Relaxed point defects in Cr2O3 (R-3c)

Each is one defect in a periodic cell, named by the atoms that it adds and removes. Nearby atoms may have rearranged, and its site needn't be the most stable one. Unless it was free, the lattice is the bulk crystal's, which may come from another functional.

One O vacancy (Cr48O71), relaxed in r2SCAN+U:
119
Lattice="0 5.7348 -9.0902 -9.933 -2.8674 4.5451 2.4832 1.4337 18.1804" pbc="T T T"
Cr 0.011 5.729 -7.003
O -0.741 4.423 -5.679
Cr -2.478 4.303 -4.739
Cr 0.011 5.74 -4.359
O -6.706 2.976 -3.392
O -1.723 2.986 -3.41
O -4.003 4.3 -3.411
Cr -4.972 2.868 -2.465
Cr 0.002 2.87 -2.468
Cr -2.485 4.3 -2.08
O -5.739 1.558 -1.143
O -0.758 1.555 -1.136
O -3.453 2.867 -1.136
O -5.739 4.177 -1.129
O -0.758 4.181 -1.136
Cr -2.485 1.435 -0.192
Cr -7.474 1.453 -0.213
Cr 0 5.734 -0.193
Cr -4.972 2.867 0.192
Cr 0.002 2.866 0.195
O -6.693 0.126 1.135
O -1.73 0.122 1.137
O -8.967 1.44 1.123
O -4.003 1.435 1.138
O -1.722 2.748 1.137
O -6.706 2.759 1.12
O -4.209 4.418 1.137
O 0.76 4.418 1.137
Cr -4.968 0.002 2.08
Cr -2.483 4.3 2.08
Cr -7.452 1.437 2.457
Cr -2.477 1.431 2.467
Cr 0.001 5.735 2.465
O -5.729 -1.316 3.411
O -8.412 0 3.409
O -3.449 0 3.409
O -5.729 1.316 3.406
O -0.741 1.312 3.407
O -8.21 2.987 3.407
O -3.24 2.985 3.411
O -5.93 4.3 3.409
O -0.965 4.302 3.409
Cr -7.452 -1.436 4.36
Cr -4.966 2.865 4.352
Cr 0.002 2.87 4.352
Cr -4.969 -0.002 4.738
Cr -2.482 4.3 4.739
O -8.967 -1.44 5.695
O -6.693 -0.126 5.683
O -1.73 -0.122 5.68
O -4.209 1.551 5.682
O 0.771 1.556 5.673
O -6.485 2.864 5.682
O -1.517 2.865 5.681
O -4.207 4.18 5.682
O 0.759 4.185 5.683
Cr -7.448 1.428 6.625
Cr -2.484 1.431 6.624
Cr 0 5.737 6.626
Cr -7.474 -1.452 7.031
Cr -4.967 2.867 7.011
Cr 0.001 2.868 7.01
O -8.209 0.117 7.96
O -3.244 0.117 7.954
O -5.932 1.432 7.955
O -0.964 1.432 7.952
O -8.208 2.747 7.953
O -3.242 2.748 7.954
O -5.725 4.421 7.954
O -0.759 4.42 7.954
O 1.519 5.738 7.957
Cr -4.969 -0.002 8.898
Cr -2.484 4.302 8.897
Cr -7.449 1.435 9.285
Cr -2.483 1.433 9.282
Cr -0.001 5.738 9.284
O -6.484 0.003 10.229
O -1.518 -0.001 10.226
O -4.207 1.314 10.226
O 0.759 1.314 10.226
O -6.69 2.988 10.227
O -1.724 2.987 10.225
O -4.002 4.304 10.226
O 0.966 4.305 10.228
O -1.726 5.617 10.226
Cr -7.449 -1.429 11.172
Cr -4.966 2.869 11.169
Cr 0.001 2.868 11.169
Cr -4.965 -0.001 11.557
Cr -2.483 4.303 11.555
O -8.209 -0.117 12.501
O -3.241 -0.12 12.499
O -5.725 1.552 12.498
O -0.758 1.553 12.498
O -3.447 2.868 12.498
O 1.518 2.867 12.499
O -5.726 4.181 12.501
O -0.757 4.184 12.497
Cr -7.449 1.434 13.444
Cr -2.482 1.433 13.441
Cr -7.45 -1.436 13.828
Cr -4.965 2.863 13.826
Cr 0 2.869 13.828
O -6.691 0.116 14.771
O -1.724 0.12 14.773
O -4.001 1.43 14.769
O 0.965 1.435 14.772
O -6.678 2.746 14.781
O -1.726 2.751 14.77
Cr -4.966 -0.002 15.713
Cr -7.448 1.432 16.101
Cr -2.486 1.436 16.1
O -3.448 0.002 17.043
O -5.725 1.317 17.038
O -0.762 1.317 17.045
Cr -7.449 -1.433 17.987
Cr -4.965 0.006 18.373
O -6.69 -0.117 19.315
Cr -7.449 -1.432 20.646
